Relaxed point defects in La2SSe2 (Pnma)

Each is one defect in a periodic cell, named by the atoms that it adds and removes. Nearby atoms may have rearranged, and its site needn't be the most stable one. Unless it was free, the lattice is the bulk crystal's, which may come from another functional.

Se in place of one La atom (La23S12Se25, charge -1), relaxed in r2SCAN+rVV10:
60
Lattice="0 0 11.1808 11.5409 0 0 0 12.5451 0" pbc="T T T"
La 9.428 1.037 0.047
La 2.13 3.105 0.042
La 2.125 11.519 0.041
Se 7.18 7.312 0.559
Se 7.215 3.1 0.652
Se 7.213 11.519 0.651
S 11.029 3.145 1.446
S 11.047 7.314 1.369
S 11.028 11.479 1.447
La 5.674 5.22 2.046
La 5.67 9.402 2.048
Se 2.562 1.034 2.174
Se 2.651 5.251 2.205
Se 2.652 9.365 2.204
La 5.58 1.038 2.301
Se 8.438 1.041 3.314
Se 8.436 5.271 3.285
Se 8.433 9.361 3.285
La 11.494 1.038 3.528
La 11.431 5.239 3.477
La 11.429 9.379 3.474
S 5.321 3.268 4.099
S 5.32 11.355 4.101
S 5.256 7.31 4.155
Se 1.441 7.312 4.944
Se 1.441 3.217 4.971
Se 1.44 11.405 4.973
La 7.875 3.123 5.523
La 3.687 5.176 5.532
La 7.916 7.31 5.53
La 3.687 9.444 5.532
La 7.876 11.495 5.52
Se 10.107 1.037 6.203
Se 10.105 5.209 6.204
Se 10.105 9.407 6.203
Se 2.581 1.031 6.722
S 6.303 5.2 6.995
S 6.301 9.422 6.993
S 6.433 1.04 7.067
La 0.114 3.079 7.679
La 0.106 7.309 7.666
La 0.11 11.538 7.678
Se 3.137 7.308 7.791
Se 3.129 3.072 8.026
Se 3.131 11.542 8.027
Se 8.908 7.317 8.91
Se 8.974 3.138 8.969
La 5.882 7.31 9.014
Se 8.972 11.491 8.968
La 6.014 3.072 9.083
La 6.014 11.547 9.082
S 0.538 5.222 9.738
S 0.532 9.399 9.738
S 0.512 1.038 9.807
Se 4.342 5.162 10.442
Se 4.341 9.46 10.44
Se 4.426 1.039 10.631
La 9.427 5.218 11.159
La 2.138 7.312 11.153
La 9.426 9.402 11.161

Se in place of one La atom (La23S12Se25, charge -3), relaxed in r2SCAN+rVV10:
60
Lattice="0 0 11.1808 11.5409 0 0 0 12.5451 0" pbc="T T T"
La 2.092 11.479 0.063
Se 7.118 11.558 0.538
Se 7.172 3.129 0.609
Se 7.224 7.326 0.595
S 11.013 3.15 1.381
S 11.022 7.312 1.366
S 10.977 11.494 1.395
Se 2.552 1.06 2.123
La 5.677 5.246 2.118
La 5.688 9.429 2.116
Se 2.636 5.243 2.189
Se 2.633 9.382 2.237
La 5.576 1.065 2.26
Se 8.434 1.06 3.294
Se 8.459 5.294 3.29
Se 8.433 9.405 3.29
La 11.501 1.049 3.505
La 11.457 5.224 3.475
La 11.403 9.362 3.461
S 5.332 3.258 4.114
S 5.347 11.426 4.088
S 5.241 7.339 4.177
Se 1.443 3.183 4.919
Se 1.452 7.318 4.95
Se 1.314 11.4 4.887
La 7.92 3.164 5.511
La 7.904 7.332 5.542
La 3.633 9.544 5.533
La 7.912 11.54 5.523
La 3.665 5.14 5.624
Se 10.152 1.086 6.186
Se 10.131 5.249 6.21
Se 10.089 9.393 6.208
S 6.59 1.136 7.019
S 6.336 5.246 6.995
S 6.279 9.451 6.966
Se 3.312 0.28 7.163
La 0.217 3.115 7.636
La 0.115 11.561 7.643
La 0.139 7.336 7.68
Se 3.167 7.306 7.814
Se 3.118 3.411 7.994
Se 2.892 10.746 8.172
Se 8.984 3.185 8.941
Se 8.901 7.327 8.887
Se 8.898 11.497 8.905
La 5.744 11.624 8.899
La 5.914 3.133 9.026
La 5.901 7.349 9.051
S 0.515 1.024 9.766
S 0.504 5.264 9.75
S 0.435 9.363 9.8
Se 4.37 1.069 10.595
Se 4.422 5.277 10.572
Se 4.402 9.376 10.612
La 9.378 1.055 11.149
La 2.152 3.156 11.126
La 9.42 5.23 11.146
La 9.363 9.433 11.134
La 2.144 7.313 11.173

Se in place of one La atom (La23S12Se25, charge +2, atomic moments summing to 0.6 μB), loosely relaxed in r2SCAN+rVV10:
60
Lattice="0 0 11.1808 11.5409 0 0 0 12.5451 0" pbc="T T T"
La 9.509 1.047 0.128
La 2.101 7.321 0.073
Se 7.184 7.32 0.599
Se 7.206 3.103 0.663
Se 7.202 11.534 0.659
S 11.024 3.237 1.332
S 11.023 11.407 1.343
S 11.014 7.317 1.442
Se 2.547 1.041 2.035
La 5.666 5.228 2.079
La 5.665 9.414 2.077
La 5.786 1.049 2.224
Se 2.636 5.147 2.3
Se 2.636 9.487 2.302
Se 8.387 5.25 3.338
Se 8.387 9.395 3.333
La 11.397 5.155 3.441
La 11.398 9.472 3.442
Se 0.621 1.035 3.481
Se 8.571 1.051 3.454
S 5.229 3.118 4.187
S 5.279 7.318 4.162
S 5.23 11.525 4.185
Se 1.405 7.317 4.893
Se 1.442 2.782 5.034
Se 1.458 11.849 5.058
La 7.87 3.178 5.564
La 3.684 5.299 5.573
La 7.937 7.322 5.558
La 3.686 9.343 5.562
La 7.868 11.455 5.56
La 3.8 1.052 5.785
Se 9.917 1.04 6.191
Se 10.159 5.184 6.19
Se 10.16 9.452 6.186
S 6.276 5.224 7.004
S 6.274 9.418 7.005
S 6.3 1.049 7.14
La 0.139 7.317 7.635
La 11.522 3.113 7.749
Se 3.03 3.261 7.738
Se 3.024 11.376 7.733
Se 3.158 7.322 7.788
La 11.517 11.517 7.753
Se 8.846 3.109 8.941
Se 8.903 7.323 8.866
Se 8.844 11.546 8.947
La 5.886 7.32 9.05
La 5.858 3.151 9.118
La 5.857 11.491 9.113
S 0.51 1.044 9.737
S 0.497 5.278 9.719
S 0.495 9.359 9.721
Se 4.313 5.244 10.544
Se 4.314 9.402 10.542
Se 4.224 1.046 10.719
La 2.035 3.242 11.13
La 9.406 5.247 11.131
La 9.409 9.389 11.13
La 2.032 11.394 11.134

La in place of one S atom (La25S11Se24, charge +1, atomic moments summing to 0.9 μB), loosely relaxed in r2SCAN+rVV10:
60
Lattice="0 0 11.1808 11.5409 0 0 0 12.5451 0" pbc="T T T"
La 9.365 1.05 0.039
La 2.098 3.302 0.278
La 2.086 11.331 0.275
Se 7.21 3.131 0.62
Se 7.198 7.322 0.607
Se 7.209 11.506 0.619
S 10.998 3.121 1.416
S 11.013 7.314 1.4
S 10.988 11.514 1.427
La 5.668 5.238 2.085
La 5.663 9.405 2.084
La 5.707 1.047 2.184
Se 2.674 1.052 2.321
Se 2.63 5.319 2.316
Se 2.625 9.334 2.316
Se 8.442 1.047 3.333
Se 8.389 5.214 3.313
Se 8.385 9.417 3.316
La 11.434 1.043 3.512
La 11.369 5.248 3.479
La 11.365 9.382 3.478
S 5.244 7.317 4.144
S 5.247 3.153 4.153
S 5.249 11.488 4.151
Se 1.397 3.179 4.946
Se 1.394 11.452 4.946
Se 1.371 7.317 4.979
La 3.63 1.04 5.477
La 7.872 3.137 5.547
La 3.631 5.266 5.545
La 7.852 7.32 5.533
La 3.63 9.357 5.54
La 7.875 11.503 5.549
Se 10.053 5.286 6.194
Se 10.052 9.363 6.199
Se 10.144 1.049 6.26
S 6.256 1.047 6.994
S 6.279 5.221 6.986
S 6.283 9.415 6.991
La 0.011 3.311 7.615
La 0.016 11.334 7.621
La 0.118 7.32 7.731
Se 3.171 11.388 7.736
Se 3.157 3.238 7.759
Se 3.143 7.315 7.817
Se 8.934 3.101 8.938
Se 8.898 7.315 8.919
Se 8.938 11.536 8.943
La 5.952 3.167 9.059
La 5.878 7.318 9.061
La 5.956 11.47 9.057
La 2.13 1.025 9.16
S 0.532 5.256 9.781
S 0.536 9.384 9.778
Se 4.334 9.433 10.547
Se 4.468 1.049 10.64
Se 4.339 5.208 10.551
La 9.411 5.244 11.142
La 9.413 9.397 11.143
La 2.123 7.317 11.162

La in place of one S atom (La25S11Se24, charge +3, atomic moments summing to 0.8 μB), relaxed in r2SCAN+rVV10:
60
Lattice="0 0 11.1808 11.5409 0 0 0 12.5451 0" pbc="T T T"
La 9.358 1.046 0.044
La 2.13 3.332 0.395
La 2.13 11.309 0.41
Se 7.198 3.119 0.61
Se 7.2 7.319 0.603
Se 7.201 11.517 0.611
S 11.013 3.114 1.415
S 11.025 7.317 1.384
S 11.011 11.523 1.425
La 5.684 5.241 2.079
La 5.685 9.396 2.076
La 5.733 1.048 2.165
Se 2.689 1.054 2.355
Se 2.644 5.355 2.354
Se 2.641 9.278 2.357
Se 8.445 1.05 3.342
Se 8.391 5.213 3.308
Se 8.39 9.424 3.311
La 11.426 1.048 3.531
La 11.359 5.258 3.482
La 11.356 9.371 3.487
S 5.249 3.151 4.145
S 5.253 7.315 4.145
S 5.25 11.485 4.139
Se 1.4 3.19 4.946
Se 1.393 11.446 4.942
Se 1.358 7.313 5.001
La 3.648 1.04 5.421
La 7.862 3.139 5.539
La 3.637 5.284 5.534
La 7.832 7.319 5.526
La 3.635 9.336 5.528
La 7.863 11.503 5.538
Se 10.034 5.303 6.194
Se 10.032 9.34 6.199
Se 10.159 1.046 6.276
S 6.247 1.048 6.987
S 6.27 5.216 6.991
S 6.275 9.42 6.99
La 11.498 3.355 7.569
La 11.502 11.289 7.573
Se 3.164 11.38 7.72
Se 3.144 3.254 7.753
La 0.117 7.322 7.75
Se 3.131 7.318 7.834
Se 8.933 3.101 8.94
Se 8.906 7.318 8.928
Se 8.938 11.538 8.941
La 2.165 1.029 9.01
La 5.954 3.17 9.055
La 5.878 7.319 9.06
La 5.958 11.465 9.054
S 0.553 5.181 9.787
S 0.56 9.464 9.79
Se 4.325 9.445 10.549
Se 4.386 1.045 10.622
Se 4.33 5.2 10.551
La 9.415 5.241 11.146
La 2.132 7.318 11.15
La 9.417 9.396 11.145

La in place of one S atom (La25S11Se24, charge +5), loosely relaxed in r2SCAN+rVV10:
60
Lattice="0 0 11.1808 11.5409 0 0 0 12.5451 0" pbc="T T T"
La 9.222 1.047 0.144
La 2.229 3.443 0.529
La 2.227 11.192 0.542
Se 7.146 3.132 0.609
Se 7.219 7.319 0.598
Se 7.148 11.505 0.609
S 11.064 3.061 1.337
S 11.049 7.32 1.349
S 11.061 11.578 1.34
La 5.705 5.271 2.075
La 5.703 9.368 2.073
La 5.721 1.046 2.164
Se 2.672 1.048 2.328
Se 2.675 5.469 2.387
Se 2.673 9.159 2.392
Se 8.404 5.202 3.279
Se 8.401 9.442 3.281
Se 8.44 1.049 3.351
La 11.427 1.048 3.52
La 11.359 5.272 3.457
La 11.354 9.362 3.461
S 5.233 3.16 4.137
S 5.231 11.476 4.133
S 5.246 7.313 4.173
Se 1.424 3.208 4.906
Se 1.421 11.429 4.899
Se 1.353 7.316 5.02
La 3.654 1.045 5.408
La 7.849 3.143 5.525
La 7.812 7.316 5.503
La 7.847 11.492 5.525
La 3.646 5.285 5.563
La 3.644 9.344 5.558
Se 10.007 5.333 6.16
Se 10.004 9.298 6.164
Se 10.199 1.043 6.283
S 6.249 1.047 6.979
S 6.267 5.203 7.005
S 6.27 9.432 7.008
La 11.479 3.43 7.494
La 11.48 11.205 7.484
Se 3.079 3.117 7.796
La 0.114 7.319 7.764
Se 3.09 11.515 7.774
Se 3.129 7.32 7.858
Se 8.917 7.322 8.922
Se 8.988 3.047 8.977
La 5.958 3.157 9.043
La 5.961 11.48 9.042
Se 8.994 11.601 8.98
La 1.996 1.032 9.137
La 5.902 7.317 9.063
S 0.579 5.122 9.782
S 0.586 9.523 9.783
Se 4.35 5.203 10.533
Se 4.348 9.442 10.532
Se 4.305 1.044 10.615
La 9.425 5.238 11.13
La 2.151 7.319 11.098
La 9.43 9.403 11.128

La in place of one S atom (La25S11Se24, charge +2, atomic moments summing to 0.3 μB), relaxed in r2SCAN+rVV10:
60
Lattice="0 0 11.1808 11.5409 0 0 0 12.5451 0" pbc="T T T"
La 9.35 1.047 0.042
La 2.122 3.33 0.37
La 2.116 11.31 0.379
Se 7.199 3.124 0.611
Se 7.2 7.321 0.602
Se 7.201 11.512 0.611
S 11.008 3.114 1.409
S 11.021 7.314 1.391
S 11.003 11.524 1.424
La 5.679 5.24 2.084
La 5.677 9.398 2.083
La 5.72 1.048 2.176
Se 2.684 1.058 2.347
Se 2.643 5.348 2.345
Se 2.636 9.298 2.346
Se 8.445 1.048 3.332
Se 8.391 5.212 3.311
Se 8.39 9.419 3.312
La 11.43 1.046 3.528
La 11.362 5.254 3.48
La 11.359 9.375 3.483
S 5.247 3.152 4.145
S 5.247 7.316 4.142
S 5.247 11.486 4.141
Se 1.398 3.19 4.948
Se 1.393 11.443 4.944
Se 1.361 7.313 4.995
La 3.638 1.039 5.448
La 7.86 3.136 5.539
La 3.637 5.274 5.54
La 7.836 7.322 5.529
La 3.636 9.341 5.537
La 7.863 11.505 5.54
Se 10.042 5.295 6.193
Se 10.042 9.351 6.198
Se 10.144 1.05 6.265
S 6.251 1.046 6.989
S 6.275 5.217 6.991
S 6.281 9.418 6.994
La 11.516 3.339 7.577
La 11.519 11.31 7.581
La 0.124 7.32 7.748
Se 3.17 11.397 7.719
Se 3.15 3.238 7.752
Se 3.139 7.316 7.826
Se 8.941 3.1 8.942
Se 8.906 7.313 8.923
Se 8.941 11.533 8.939
La 2.149 1.027 9.06
La 5.959 3.167 9.054
La 5.878 7.318 9.061
La 5.96 11.468 9.053
S 0.55 5.197 9.782
S 0.556 9.448 9.781
Se 4.406 1.048 10.62
Se 4.334 5.199 10.553
Se 4.327 9.444 10.551
La 9.414 5.245 11.146
La 9.415 9.398 11.144
La 2.126 7.316 11.153

La in place of one S atom (La25S11Se24, charge +4, atomic moments summing to 0.5 μB), loosely relaxed in r2SCAN+rVV10:
60
Lattice="0 0 11.1808 11.5409 0 0 0 12.5451 0" pbc="T T T"
La 9.211 1.046 0.149
La 2.216 3.372 0.444
La 2.22 11.262 0.458
Se 7.141 3.14 0.614
Se 7.21 7.322 0.601
Se 7.142 11.496 0.612
S 11.048 3.061 1.332
S 11.05 11.58 1.334
S 11.038 7.32 1.358
La 5.693 5.262 2.095
La 5.692 9.377 2.093
La 5.699 1.046 2.177
Se 2.701 1.05 2.374
Se 2.67 5.403 2.366
Se 2.668 9.226 2.372
Se 8.448 1.05 3.345
Se 8.413 5.204 3.282
Se 8.41 9.436 3.284
La 11.442 1.045 3.52
La 11.377 5.268 3.458
La 11.373 9.367 3.461
S 5.233 11.48 4.148
S 5.234 3.155 4.151
S 5.235 7.316 4.166
Se 1.424 3.21 4.906
Se 1.421 11.427 4.899
Se 1.365 7.318 5.005
La 3.637 1.042 5.469
La 7.85 3.134 5.521
La 7.803 7.318 5.507
La 7.851 11.504 5.519
La 3.65 5.278 5.567
La 3.648 9.347 5.567
Se 10.011 5.328 6.16
Se 10.007 9.31 6.163
Se 10.188 1.044 6.279
S 6.261 1.046 6.989
S 6.28 5.193 7.01
S 6.285 9.444 7.009
La 11.503 3.418 7.495
La 11.509 11.218 7.488
La 0.116 7.321 7.742
Se 3.091 3.159 7.796
Se 3.107 11.47 7.772
Se 3.129 7.313 7.853
Se 8.919 7.321 8.919
Se 8.988 3.043 8.979
La 5.938 11.491 9.05
Se 8.995 11.602 8.977
La 1.956 1.029 9.133
La 5.935 3.144 9.052
La 5.9 7.319 9.056
S 0.567 5.164 9.774
S 0.574 9.484 9.776
Se 4.365 5.214 10.549
Se 4.364 9.43 10.549
Se 4.325 1.043 10.601
La 9.417 5.238 11.132
La 2.152 7.319 11.124
La 9.423 9.406 11.129

La in place of one Se atom (La25S12Se23, charge +5), loosely relaxed in r2SCAN+rVV10:
60
Lattice="0 0 11.1808 11.5409 0 0 0 12.5451 0" pbc="T T T"
Se 3.953 1.158 0.076
Se 7.274 3.05 0.635
Se 7.227 7.299 0.605
Se 7.274 11.457 0.592
S 11.035 7.26 1.369
S 11.072 11.533 1.386
S 11.442 2.864 1.494
Se 2.641 5.196 2.149
La 5.755 5.219 2.059
La 5.668 9.367 2.098
La 5.996 0.865 2.211
Se 2.641 9.425 2.187
La 2.7 2.465 2.613
Se 8.404 5.127 3.301
Se 8.414 9.418 3.306
La 11.352 5.22 3.438
La 11.456 9.367 3.404
Se 8.43 1.1 3.456
La 11.185 0.862 3.611
S 5.054 2.988 4.091
S 5.229 7.258 4.156
S 5.188 11.528 4.204
Se 1.576 11.609 4.828
Se 1.462 7.245 4.858
Se 1.372 2.995 5.008
La 7.897 7.309 5.504
La 3.657 9.351 5.612
La 7.882 11.422 5.612
La 7.891 3.155 5.656
La 3.669 5.276 5.706
La 3.738 0.901 5.995
Se 10.154 9.42 6.123
Se 10.106 5.22 6.151
Se 10.019 1.004 6.305
S 6.266 5.164 7.005
S 6.277 9.404 6.995
S 6.314 1.034 7.156
La 11.499 3.126 7.644
La 0.103 7.342 7.569
La 0.12 11.47 7.613
Se 3.123 7.325 7.845
Se 3.125 3.142 7.86
Se 3.134 11.439 8.01
Se 8.847 3.178 8.878
Se 8.908 7.319 8.864
Se 8.923 11.437 8.873
La 5.926 7.31 9.04
La 5.938 11.425 9.107
La 5.893 3.135 9.151
S 0.513 1.036 9.634
S 0.387 5.332 9.646
S 0.493 9.369 9.694
Se 4.388 5.267 10.539
Se 4.386 9.379 10.55
La 2.038 3.375 10.595
La 9.494 0.998 11.022
La 2.044 11.334 11.043
La 9.372 5.264 11.08
La 2.129 7.376 11.106
La 9.434 9.361 11.109
